Relaxed structures from a DFT study of these cases:
- RuO4 adsorbed on a full inhibitor layer of hexanethiol (bound by HexSH → C6H13S* + ½ H2; 5.7 per nm²) on bare Ru(0001)
- the reaction [C6H13S]* + RuO4 → [C6H13S]ORuO3* at a full inhibitor layer of hexanethiol (bound by HexSH → C6H13S* + ½ H2; 5.7 per nm²) on bare Ru(0001)
- the reaction RuO4 → RuO3* + O* at a full inhibitor layer of hexanethiol (bound by HexSH → C6H13S* + ½ H2; 5.7 per nm²) on bare Ru(0001)
- RuO4 adsorbed on a full inhibitor layer of hexanethiol (bound by HexSH → C6H13S* + ½ H2; 5.7 per nm²), less one molecule per cell, on bare Ru(0001)
- the reaction RuO4 → RuO3* + O* at a full inhibitor layer of hexanethiol (bound by HexSH → C6H13S* + ½ H2; 5.7 per nm²), less one molecule per cell, on bare Ru(0001)

They can include metastable forms and reference structures, such as a clean host or a free molecule. Learned potentials proposed many of the starting structures, and made any amorphous part.

A slab (C54H117O4Ru101S9), relaxed in r2SCAN+rVV10 with the first 50 atoms held:
285
Lattice="13.485 0 0 -6.7425 11.6784 0 0 0 32.5" pbc="T T F"
Ru 0 1.557 6
Ru 2.697 1.557 6
Ru 5.394 1.557 6
Ru 8.091 1.557 6
Ru 10.788 1.557 6
Ru -1.349 3.893 6
Ru 1.348 3.893 6
Ru 4.045 3.893 6
Ru 6.742 3.893 6
Ru 9.439 3.893 6
Ru -2.697 6.229 6
Ru 0 6.229 6
Ru 2.697 6.229 6
Ru 5.394 6.229 6
Ru 8.091 6.229 6
Ru -4.046 8.564 6
Ru -1.349 8.564 6
Ru 1.348 8.564 6
Ru 4.045 8.564 6
Ru 6.742 8.564 6
Ru -5.394 10.9 6
Ru -2.697 10.9 6
Ru 0 10.9 6
Ru 2.697 10.9 6
Ru 5.394 10.9 6
Ru 1.348 0.779 8.126
Ru 4.045 0.779 8.126
Ru 6.742 0.779 8.126
Ru 9.439 0.779 8.126
Ru 12.136 0.779 8.126
Ru 0 3.114 8.126
Ru 2.697 3.114 8.126
Ru 5.394 3.114 8.126
Ru 8.091 3.114 8.126
Ru 10.788 3.114 8.126
Ru -1.349 5.45 8.126
Ru 1.348 5.45 8.126
Ru 4.045 5.45 8.126
Ru 6.742 5.45 8.126
Ru 9.439 5.45 8.126
Ru -2.697 7.786 8.126
Ru 0 7.786 8.126
Ru 2.697 7.786 8.126
Ru 5.394 7.786 8.126
Ru 8.091 7.786 8.126
Ru -4.046 10.121 8.126
Ru -1.349 10.121 8.126
Ru 1.348 10.121 8.126
Ru 4.045 10.121 8.126
Ru 6.742 10.121 8.126
Ru 2.683 1.553 10.225
Ru 8.076 1.566 10.21
Ru 10.81 1.567 10.238
Ru -1.392 3.914 10.249
Ru 1.383 3.894 10.249
Ru 4.044 3.886 10.237
Ru 6.755 3.889 10.241
Ru -2.714 6.233 10.227
Ru 0 6.207 10.232
Ru 2.691 6.239 10.243
Ru 5.391 6.231 10.215
Ru -4.054 8.556 10.221
Ru -1.35 8.574 10.226
Ru 1.351 8.569 10.231
Ru -2.677 10.91 10.242
Ru 2.704 10.881 10.239
Ru 0.004 1.53 10.253
Ru 5.379 1.556 10.273
Ru 9.429 3.902 10.262
Ru 8.123 6.21 10.284
Ru 4.032 8.596 10.277
Ru 6.745 8.583 10.255
Ru -5.4 10.921 10.293
Ru 0.028 10.884 10.263
Ru 5.398 10.892 10.252
Ru 9.406 0.79 12.233
Ru 6.721 0.8 12.31
Ru 10.821 3.037 12.338
Ru 5.451 3.136 12.32
Ru 8.098 3.089 12.313
Ru -0.026 3.192 12.28
Ru 1.331 5.426 12.315
Ru 6.705 5.444 12.28
Ru -1.351 5.472 12.295
Ru 4.039 5.459 12.272
Ru 5.404 7.725 12.277
Ru -2.703 7.806 12.265
Ru -0.022 7.756 12.263
Ru 2.746 7.768 12.329
Ru 8.047 7.764 12.323
Ru -4.049 10.099 12.306
Ru -1.38 10.095 12.31
Ru 4.113 0.71 12.39
Ru 1.326 0.807 12.416
Ru 12.147 0.846 12.436
Ru 2.75 3.15 12.414
Ru 1.348 10.088 12.502
Ru 4.074 10.099 12.459
Ru 6.872 10.107 12.45
Ru 9.416 5.404 12.592
O 2.734 1.497 13.577
O 5.51 10.881 13.61
O 11.583 1.939 14.048
S 4.121 4.087 14.091
S -2.724 6.547 14.106
S 6.618 6.984 14.136
S 1.205 8.323 14.05
S 2.651 11.181 14.061
S -1.209 11.658 14.132
S 8.954 3.815 14.31
S 0.594 4.147 14.333
S -5.127 9.681 14.298
Ru -0.059 1.923 14.549
H 6.783 4.236 15.339
H 1.973 0.132 15.383
H -1.565 4.397 15.41
H -0.591 5.869 15.427
H 4.682 7.734 15.376
H 5.994 8.918 15.413
C 5.754 7.859 15.548
H 9.714 1.273 15.564
C -0.572 4.798 15.623
H 2.701 5.3 15.556
H 9.061 7.351 15.581
C -5.335 10.916 15.62
H -6.4 11.164 15.599
C 9.276 0.284 15.723
C 4.968 0.74 15.723
H 3.883 0.853 15.665
H 5.416 1.737 15.713
C 7.815 4.319 15.687
C 3.681 4.841 15.718
C -3.34 7.294 15.701
H -2.952 8.316 15.667
H -0.473 8.66 15.694
C 0.612 8.791 15.737
H 4.417 5.635 15.85
H 0.822 9.855 15.847
H 8.201 0.399 15.895
H 8.027 5.372 15.875
O 0.626 1.807 16.128
H 2.947 3.08 16.712
H 1.04 6.911 16.684
H 4.31 11.215 16.665
H 7.685 2.472 16.795
C 1.245 7.974 16.842
H 2.336 8.079 16.809
H 2.921 10.153 16.837
C 3.227 11.205 16.837
H 4.667 3.386 16.942
C 8.095 3.481 16.925
C 3.687 3.872 16.879
C 6.209 7.32 16.887
H -1.749 10.589 16.853
H -0.24 11.476 16.901
C -1.329 11.6 16.918
H 9.179 3.354 17.04
H 0.861 3.919 16.983
C -0.083 4.469 17.035
H 10.161 5.552 16.956
H 5.997 6.248 16.951
H -1.83 6.469 16.986
C -2.918 6.569 16.959
H 7.298 7.409 16.962
C -4.971 10.347 16.979
H 8.087 9.343 17.085
H -3.884 10.224 17.055
H -1.197 2.673 17.443
H 0.127 5.408 17.56
C -1.041 3.656 17.898
H -2.017 4.151 17.949
H 1.679 0.556 18.025
H 4.468 7.963 17.986
H 5.803 9.1 18.042
H 6.925 11.349 18.028
H 6.446 4.21 18.126
H 2.408 5.058 18.142
C 5.561 8.029 18.072
C -5.473 11.222 18.123
C 9.628 0.162 18.182
C 5.014 0.571 18.237
H 9.977 1.202 18.194
C 7.537 4.112 18.198
C 3.404 4.606 18.187
C -3.352 7.3 18.226
H 9.044 7.423 18.241
H -2.938 8.318 18.218
H -0.386 8.379 18.189
C 0.711 8.432 18.196
H 8.534 0.214 18.279
H 3.928 0.717 18.263
H 5.455 1.574 18.288
H 7.925 5.135 18.287
H 4.108 5.443 18.292
H 0.954 9.495 18.328
H 2.861 2.836 19.291
H 0.478 2.981 19.264
C -0.49 3.497 19.309
H 0.913 6.603 19.322
H 3.187 10.038 19.327
H 7.468 2.326 19.412
C 3.501 3.719 19.42
H 5.745 6.367 19.431
C 6.004 7.434 19.403
C 1.239 7.649 19.39
H 2.336 7.621 19.362
H -1.724 10.44 19.41
C 3.45 11.103 19.388
H 4.547 11.141 19.365
H -0.202 11.305 19.43
H 8.988 3.189 19.482
H 4.525 3.336 19.516
C 7.9 3.335 19.456
H 10.151 5.572 19.513
H -1.814 6.444 19.466
C -2.904 6.583 19.492
H 7.099 7.471 19.471
C -5.141 10.647 19.491
C -1.291 11.448 19.456
H 7.915 9.639 19.582
H -4.055 10.517 19.586
H -0.287 4.493 19.731
H 11.939 1.723 19.88
C -1.422 2.747 20.247
H 11.069 3.21 20.205
H 1.538 0.838 20.539
H 4.31 8.108 20.535
H -6.729 11.659 20.521
H 2.063 4.769 20.611
C 5.403 8.13 20.615
H 5.681 9.19 20.597
C -5.647 11.516 20.633
C 9.681 0 20.704
H 9.888 1.075 20.731
C 7.458 4.024 20.741
H 6.368 4.147 20.732
C 3.108 4.451 20.696
C 0.774 8.242 20.714
H -2.863 8.33 20.745
H -0.321 8.307 20.711
H 1.845 11.589 20.726
C 5.063 0.435 20.769
H 3.98 0.601 20.782
H 5.517 1.432 20.811
H 7.871 5.041 20.762
H 3.696 5.374 20.776
C -3.287 7.318 20.769
H 9.11 7.454 20.796
H 1.134 9.275 20.785
C -0.935 2.732 21.689
H 0.059 2.286 21.764
H 2.704 2.691 21.897
H 0.845 6.431 21.908
C 1.237 7.451 21.929
C 5.834 7.502 21.933
C 3.535 11.011 21.935
H 7.476 2.255 22
H 8.974 3.179 22.04
C 7.885 3.269 21.992
C 3.288 3.614 21.954
H -1.738 6.477 22.029
H 5.522 6.456 21.991
C -2.826 6.589 22.023
H 2.328 7.377 21.96
H 6.922 7.523 22.041
H 3.314 9.94 21.95
H -1.718 10.314 21.982
C -5.343 10.939 22.008
H 4.623 11.121 21.951
H -0.18 11.171 22.026
C -1.265 11.309 21.993
H 4.335 3.33 22.093
H -0.869 3.75 22.086
H 10.225 5.586 22.072
H 7.669 9.96 22.132
H -4.267 10.803 22.149
H 11.88 2.164 22.339
H 2.967 4.156 22.846
H 5.405 8.029 22.788
H -5.706 11.587 22.808
H 5.176 0.124 22.919
H 7.552 3.773 22.901
H -3.111 7.122 22.932
H 0.906 7.917 22.86
H 3.143 11.446 22.856

A slab (C54H117O4Ru101S9), relaxed in r2SCAN+rVV10 with the first 50 atoms held:
285
Lattice="13.485 0 0 -6.7425 11.6784 0 0 0 32.5" pbc="T T F"
Ru 0 1.557 6
Ru 2.697 1.557 6
Ru 5.394 1.557 6
Ru 8.091 1.557 6
Ru 10.788 1.557 6
Ru -1.349 3.893 6
Ru 1.348 3.893 6
Ru 4.045 3.893 6
Ru 6.742 3.893 6
Ru 9.439 3.893 6
Ru -2.697 6.229 6
Ru 0 6.229 6
Ru 2.697 6.229 6
Ru 5.394 6.229 6
Ru 8.091 6.229 6
Ru -4.046 8.564 6
Ru -1.349 8.564 6
Ru 1.348 8.564 6
Ru 4.045 8.564 6
Ru 6.742 8.564 6
Ru -5.394 10.9 6
Ru -2.697 10.9 6
Ru 0 10.9 6
Ru 2.697 10.9 6
Ru 5.394 10.9 6
Ru 1.348 0.779 8.126
Ru 4.045 0.779 8.126
Ru 6.742 0.779 8.126
Ru 9.439 0.779 8.126
Ru 12.136 0.779 8.126
Ru 0 3.114 8.126
Ru 2.697 3.114 8.126
Ru 5.394 3.114 8.126
Ru 8.091 3.114 8.126
Ru 10.788 3.114 8.126
Ru -1.349 5.45 8.126
Ru 1.348 5.45 8.126
Ru 4.045 5.45 8.126
Ru 6.742 5.45 8.126
Ru 9.439 5.45 8.126
Ru -2.697 7.786 8.126
Ru 0 7.786 8.126
Ru 2.697 7.786 8.126
Ru 5.394 7.786 8.126
Ru 8.091 7.786 8.126
Ru -4.046 10.121 8.126
Ru -1.349 10.121 8.126
Ru 1.348 10.121 8.126
Ru 4.045 10.121 8.126
Ru 6.742 10.121 8.126
Ru 0.008 1.561 10.224
Ru 5.391 1.566 10.241
Ru 8.097 1.568 10.224
Ru 4.049 3.891 10.237
Ru -2.701 6.233 10.24
Ru -0.008 6.219 10.245
Ru 2.692 6.227 10.248
Ru 5.392 6.233 10.238
Ru -4.039 8.574 10.245
Ru -1.342 8.575 10.243
Ru 1.354 8.562 10.235
Ru 4.036 8.556 10.236
Ru 6.734 8.561 10.237
Ru -5.386 10.906 10.23
Ru 0.013 10.884 10.244
Ru 5.396 10.896 10.233
Ru 2.707 1.554 10.251
Ru 10.779 1.565 10.267
Ru -1.352 3.882 10.282
Ru 1.342 3.886 10.252
Ru 6.744 3.881 10.257
Ru 9.427 3.883 10.277
Ru 8.104 6.211 10.257
Ru -2.693 10.898 10.263
Ru 2.686 10.91 10.263
Ru 4.077 0.735 12.347
Ru 1.348 0.758 12.294
Ru 6.741 0.751 12.275
Ru 12.141 0.785 12.287
Ru 0.008 3.104 12.339
Ru 2.7 3.085 12.305
Ru 1.304 5.413 12.324
Ru 4.044 5.446 12.29
Ru -1.347 5.456 12.309
Ru 6.73 5.492 12.315
Ru 9.459 5.483 12.339
Ru -2.692 7.803 12.287
Ru -0.004 7.773 12.286
Ru 2.739 7.751 12.31
Ru 5.415 7.767 12.29
Ru 8.06 7.803 12.291
Ru -4.041 10.116 12.327
Ru 4.109 10.081 12.305
Ru 6.744 10.128 12.294
Ru 9.519 0.735 12.437
Ru 5.408 3.119 12.39
Ru 10.771 3.137 12.374
Ru -1.388 10.135 12.358
Ru 1.342 10.081 12.426
Ru 8.152 3.191 12.468
O 8.056 -0.001 13.716
O 6.773 2.351 13.73
S 3.996 3.974 14.017
S 1.336 8.389 14.007
S -2.817 6.468 14.135
S 6.74 7.07 14.149
S -5.456 10.931 14.07
S 4.26 11.587 14.066
S 0.709 4.135 14.305
S -1.64 11.489 14.342
S 9.317 3.17 14.445
Ru 6.997 0.946 15.069
O 9.018 1.847 15.194
H 4.673 7.424 15.346
H 5.633 8.907 15.251
H -1.488 4.131 15.361
H -3.105 8.471 15.405
H 0.287 0.882 15.479
H 7.415 4.125 15.457
H 8.741 5.296 15.501
C 5.673 7.841 15.487
C 1.145 0.228 15.638
C -0.506 4.511 15.649
C -3.41 7.447 15.617
H 8.984 7.404 15.568
H -3.402 10.501 15.605
H 2.026 0.869 15.657
C 8.473 4.264 15.702
H -0.576 5.597 15.732
C 11.241 0.281 15.846
C 4.099 4.519 15.765
H 5.02 5.107 15.813
C 0.986 8.71 15.772
H -0.102 8.76 15.809
H 11.284 1.372 15.891
H 3.243 5.196 15.865
C -2.546 11.101 15.902
H 1.386 9.705 15.989
H 5.484 11.55 16.05
H 3.853 0.403 16.235
H 1.15 6.669 16.446
H 9.231 0.045 16.602
H 3.222 2.76 16.633
H 2.622 7.612 16.633
C 1.531 7.659 16.721
O 6.887 1.097 16.789
H 0.002 2.779 16.811
H 4.984 2.82 16.764
C 4.073 3.428 16.816
H 3.533 10.306 16.83
H 6.853 10.431 16.821
H -0.65 10.655 16.832
C 3.503 11.403 16.842
C 0.006 3.869 16.93
C -2.862 6.928 16.929
C 6.244 7.561 16.861
H 7.233 8.024 16.937
H -4.896 10.307 16.903
C -5.717 11.032 16.871
H -2.992 5.844 16.978
H 6.399 6.483 16.983
H -1.779 7.102 16.972
H -1.844 9.375 16.995
C -1.708 10.459 17.001
H 8.61 2.691 17.123
C 8.789 3.766 17.098
H 1.056 4.149 17.085
H 9.853 3.915 17.314
H 4.347 7.668 17.88
H 5.259 9.164 17.926
H -1.863 4.048 17.99
H 6.888 4.275 17.962
C 5.359 8.073 17.994
C 1.035 0.182 18.148
H 0.208 0.9 18.123
H 8.872 7.413 18.083
C -3.531 7.563 18.148
C 1.123 8.022 18.146
H -3.379 8.647 18.145
C 10.64 0.255 18.219
H 1.952 0.784 18.179
H 10.633 1.353 18.18
C 3.928 4.081 18.19
C -0.803 4.261 18.162
C 7.952 4.388 18.206
H 2.951 4.578 18.242
H 0.03 8.109 18.19
H 4.878 0.443 18.319
H 4.671 4.885 18.288
H -0.736 5.346 18.304
H 8.142 5.464 18.3
H 1.504 9.026 18.371
C -2.067 11.045 18.362
H 4.934 11.643 18.438
H -3.141 10.932 18.551
H 1.14 6.074 19.088
H 8.716 0.096 19.167
H 3.414 2.269 19.245
H 2.668 6.919 19.182
C 1.583 7.066 19.24
H -0.22 10.536 19.343
H -0.608 2.483 19.353
H 5.096 2.74 19.406
C 4.073 3.138 19.375
C -0.365 3.549 19.436
H 5.938 6.596 19.443
C 5.902 7.69 19.365
H 6.942 8.031 19.449
H -5.037 10.231 19.392
H 3.022 10.384 19.433
H 6.717 10.487 19.42
C -5.807 11.015 19.41
C 3.012 11.48 19.368
H 7.933 2.642 19.451
H 0.728 3.602 19.538
C 8.243 3.692 19.531
H -3.23 5.899 19.473
C -3.025 6.977 19.459
H -1.932 7.071 19.506
C -1.297 10.437 19.524
H -1.498 9.359 19.577
H 9.331 3.672 19.69
H 4.044 7.987 20.407
C 5.099 8.251 20.531
H 5.136 9.347 20.505
H 2.037 0.693 20.649
H 10.199 1.484 20.626
H -2.111 4.08 20.569
H 6.497 4.359 20.589
C 1.206 7.593 20.621
H 8.756 7.57 20.625
C 1.079 0.159 20.682
C 10.217 0.389 20.696
H 0.307 0.934 20.696
C 3.734 3.837 20.686
C -1.021 4.119 20.686
H 2.682 4.14 20.659
C 7.582 4.337 20.739
H 4.304 4.774 20.749
C -3.637 7.624 20.693
H 0.118 7.723 20.666
H 1.623 8.602 20.736
H -3.389 8.692 20.702
H 5.433 0.447 20.848
H -0.772 5.183 20.766
H 7.897 5.385 20.81
H 11.268 0.114 20.862
C -1.653 11.085 20.857
H -2.745 11.132 20.952
H 8.327 0.21 21.73
H 1.231 5.716 21.711
H 2.752 6.6 21.779
C 1.665 6.716 21.776
H 3.424 2.063 21.895
C 3.996 2.994 21.924
H 5.517 6.657 21.94
C 5.6 7.746 21.878
C 2.632 11.614 21.877
H -0.984 2.363 21.961
H 7.568 2.572 21.999
H 5.053 2.727 22.001
C -0.625 3.396 21.966
C 7.907 3.611 22.037
H 10.023 5.917 22.017
C -3.174 6.971 21.989
H 6.653 8.001 22.026
H -4.986 10.223 21.964
H 0.01 10.253 21.978
H 2.675 10.528 21.996
H 6.761 10.512 22.029
C -5.752 11.004 21.951
H 0.463 3.364 22.082
H -2.085 7.013 22.083
H -1.488 9.342 22.134
C -1.074 10.351 22.059
H 8.987 3.591 22.214
H 1.372 7.142 22.738
H 5.033 8.173 22.708
H 9.707 0.388 22.813
H 3.72 3.528 22.836
H -1.041 3.887 22.848
H -5.618 11.618 22.845
H 7.436 4.086 22.9
H -3.604 7.46 22.865
H -1.295 10.871 22.994

A slab (C48H104O4Ru101S8), relaxed in r2SCAN+rVV10 with the first 50 atoms held:
265
Lattice="13.485 0 0 -6.7425 11.6784 0 0 0 30" pbc="T T F"
Ru 0 1.557 6
Ru 2.697 1.557 6
Ru 5.394 1.557 6
Ru 8.091 1.557 6
Ru 10.788 1.557 6
Ru -1.349 3.893 6
Ru 1.348 3.893 6
Ru 4.045 3.893 6
Ru 6.742 3.893 6
Ru 9.439 3.893 6
Ru -2.697 6.229 6
Ru 0 6.229 6
Ru 2.697 6.229 6
Ru 5.394 6.229 6
Ru 8.091 6.229 6
Ru -4.046 8.564 6
Ru -1.349 8.564 6
Ru 1.348 8.564 6
Ru 4.045 8.564 6
Ru 6.742 8.564 6
Ru -5.394 10.9 6
Ru -2.697 10.9 6
Ru 0 10.9 6
Ru 2.697 10.9 6
Ru 5.394 10.9 6
Ru 1.348 0.779 8.126
Ru 4.045 0.779 8.126
Ru 6.742 0.779 8.126
Ru 9.439 0.779 8.126
Ru 12.136 0.779 8.126
Ru 0 3.114 8.126
Ru 2.697 3.114 8.126
Ru 5.394 3.114 8.126
Ru 8.091 3.114 8.126
Ru 10.788 3.114 8.126
Ru -1.349 5.45 8.126
Ru 1.348 5.45 8.126
Ru 4.045 5.45 8.126
Ru 6.742 5.45 8.126
Ru 9.439 5.45 8.126
Ru -2.697 7.786 8.126
Ru 0 7.786 8.126
Ru 2.697 7.786 8.126
Ru 5.394 7.786 8.126
Ru 8.091 7.786 8.126
Ru -4.046 10.121 8.126
Ru -1.349 10.121 8.126
Ru 1.348 10.121 8.126
Ru 4.045 10.121 8.126
Ru 6.742 10.121 8.126
Ru 2.691 1.571 10.241
Ru 8.091 1.556 10.221
Ru 10.784 1.555 10.239
Ru 4.029 3.874 10.248
Ru 6.749 3.895 10.248
Ru -2.71 6.23 10.217
Ru 5.391 6.236 10.231
Ru -4.049 8.553 10.23
Ru -1.352 8.566 10.246
Ru 1.349 8.559 10.225
Ru 4.037 8.557 10.241
Ru 6.738 8.558 10.241
Ru -5.389 10.919 10.249
Ru 0.006 10.906 10.234
Ru 2.69 10.901 10.23
Ru 5.397 10.893 10.239
Ru 5.391 1.548 10.269
Ru 0.026 1.558 10.276
Ru -1.347 3.883 10.268
Ru 1.366 3.874 10.282
Ru 9.429 3.905 10.258
Ru 0.012 6.209 10.255
Ru 2.68 6.223 10.253
Ru 8.122 6.206 10.283
Ru -2.701 10.906 10.267
Ru 9.453 0.733 12.296
Ru 6.761 0.775 12.311
Ru 12.104 0.769 12.294
Ru 5.438 3.131 12.315
Ru 8.067 3.08 12.301
Ru 10.783 3.097 12.299
Ru -1.351 5.467 12.283
Ru 4.051 5.45 12.268
Ru 6.714 5.453 12.299
Ru -2.699 7.832 12.288
Ru 0.003 7.789 12.294
Ru 2.724 7.768 12.314
Ru 5.415 7.762 12.296
Ru 8.049 7.787 12.313
Ru -4.049 10.07 12.317
Ru -1.37 10.105 12.305
Ru 1.354 10.1 12.284
Ru 4.038 10.103 12.3
Ru 6.718 10.097 12.284
Ru 1.326 0.74 12.434
Ru 4.146 0.718 12.401
Ru -0.129 3.073 12.395
Ru 1.32 5.465 12.386
Ru 2.708 3.154 12.525
Ru 9.421 5.416 12.573
O 2.765 1.484 13.575
S -2.538 6.433 14.01
S 1.36 8.6 14.019
S -5.433 10.745 14.04
S 10.794 0.041 14.083
S 4.258 4.109 14.104
S 5.581 0.043 14.157
S 9.098 3.763 14.199
S 6.719 7.154 14.158
O -0.746 3.275 14.265
O 1.198 5.525 14.389
Ru 0.988 3.728 14.627
H 6.346 9.154 15.438
H 5.665 1.989 15.52
H 7.107 4.172 15.49
H 3.12 5.495 15.643
H 4.862 5.826 15.597
H 4.972 8.048 15.554
C 6.062 8.114 15.617
C 10.363 0.753 15.724
C 5.256 0.996 15.715
H 10.655 1.804 15.651
C 8.164 4.349 15.7
C 4.112 5.041 15.698
H 8.319 5.428 15.737
C 1.286 9.23 15.74
H 1.997 0.499 15.818
H 9.272 0.699 15.79
H 4.171 1.086 15.815
O 1.807 2.836 15.831
C -2.464 6.625 15.842
H 0.267 9.614 15.835
H 1.975 10.08 15.754
C -5.124 11.151 15.809
H -3.194 10.223 15.944
H -0.578 5.653 16.029
H -2.066 7.632 15.997
H -1.938 4.566 16.115
H -3.495 6.598 16.207
H -4.53 9.122 16.166
H -6.104 11.137 16.295
C -1.586 5.549 16.445
C -4.179 10.13 16.416
H 6.983 0.204 16.719
H 0.976 7.347 16.744
H 2.651 7.877 16.708
H 12.125 0.161 16.79
C 1.62 8.23 16.829
H 4.084 10.652 16.848
C 11.039 0.049 16.882
C 5.909 0.322 16.906
H 3.722 3.291 16.869
C 4.308 4.208 16.945
C 6.598 7.563 16.921
H 7.693 7.619 16.926
H 8.316 2.617 16.971
H 9.741 3.637 16.972
C 8.646 3.663 16.964
H 5.362 3.924 17.041
H 6.352 6.499 17.002
H -1.239 10.987 17.017
C -4.077 10.275 17.933
C -1.53 5.603 17.966
H 6.18 2.069 18.143
H 0.34 4.544 18.135
H 2.801 5.236 18.075
H 4.948 8.256 18.123
C 6.047 8.297 18.138
H 6.307 9.361 18.081
C 10.564 0.636 18.207
C 5.697 1.087 18.208
H 10.789 1.709 18.228
H -1.068 3.513 18.17
H 7.073 4.42 18.245
C 8.169 4.369 18.23
C 3.865 4.986 18.18
H 8.514 5.411 18.213
H 4.398 5.945 18.231
C 1.443 8.907 18.186
H -2.235 9.181 18.21
H 2.048 9.825 18.206
H -3.644 11.251 18.185
H 9.469 0.559 18.261
H 4.627 1.291 18.342
H -1.129 6.572 18.293
H -3.676 8.191 18.291
H 0.401 9.24 18.282
H -2.546 5.541 18.381
H -5.087 10.274 18.363
C -0.68 4.474 18.537
C -3.266 9.165 18.59
H 7.311 0.201 19.334
H 2.838 7.702 19.307
H 12.264 0.047 19.393
C 6.225 0.339 19.425
H 3.519 3.279 19.44
H 1.176 7.155 19.413
C 6.56 7.703 19.444
H 7.658 7.72 19.443
C 1.803 8.057 19.395
H 4.198 10.577 19.423
H -0.944 11.006 19.44
C 4.427 11.65 19.435
H 8.308 2.655 19.526
H 9.757 3.634 19.48
C 8.661 3.694 19.502
C 4.082 4.22 19.477
H 6.28 6.643 19.492
H 5.138 3.931 19.561
C -0.634 4.45 20.058
C -3.248 9.253 20.111
H 1.212 3.332 20.237
H -0.236 2.33 20.269
H -0.219 5.398 20.425
H -1.422 8.118 20.405
H -2.833 10.222 20.414
H -1.658 4.401 20.451
H -2.889 7.15 20.502
H -4.281 9.242 20.48
C 0.183 3.284 20.6
H 2.623 5.294 20.63
H 9.567 0.533 20.746
C 10.663 0.591 20.731
C 5.907 1.034 20.742
H 10.902 1.661 20.734
H 6.34 2.042 20.734
C 3.678 5.011 20.712
H 8.586 5.446 20.744
H 4.239 5.954 20.728
H 4.948 8.436 20.658
C 6.045 8.42 20.683
C 1.633 8.833 20.696
H 0.608 9.218 20.748
H 6.359 9.469 20.651
H 2.279 9.719 20.666
H 4.823 1.178 20.817
C 8.221 4.412 20.771
H 7.126 4.484 20.783
C -2.459 8.123 20.756
H 0.211 3.278 21.692
H -2.441 8.208 21.845
H 7.491 0.119 21.912
C 1.935 8.019 21.946
H 12.321 0.005 21.999
C 6.408 0.266 21.957
H 3.337 3.322 22.026
C 8.705 3.726 22.041
C 3.91 4.252 22.011
H 6.179 6.738 22.048
H 1.291 7.138 22.007
H 2.97 7.668 21.95
C 6.52 7.775 21.978
H 7.612 7.764 22.032
H 4.226 10.552 22.022
H -0.795 10.954 22.011
C 4.487 11.612 21.981
H 8.337 2.697 22.094
H 9.797 3.684 22.07
H 4.965 3.989 22.129
H 10.85 0.407 22.889
H 6.18 0.791 22.887
H 8.367 4.25 22.936
H 3.613 4.842 22.88
H 6.148 8.31 22.855
H 1.779 8.609 22.852
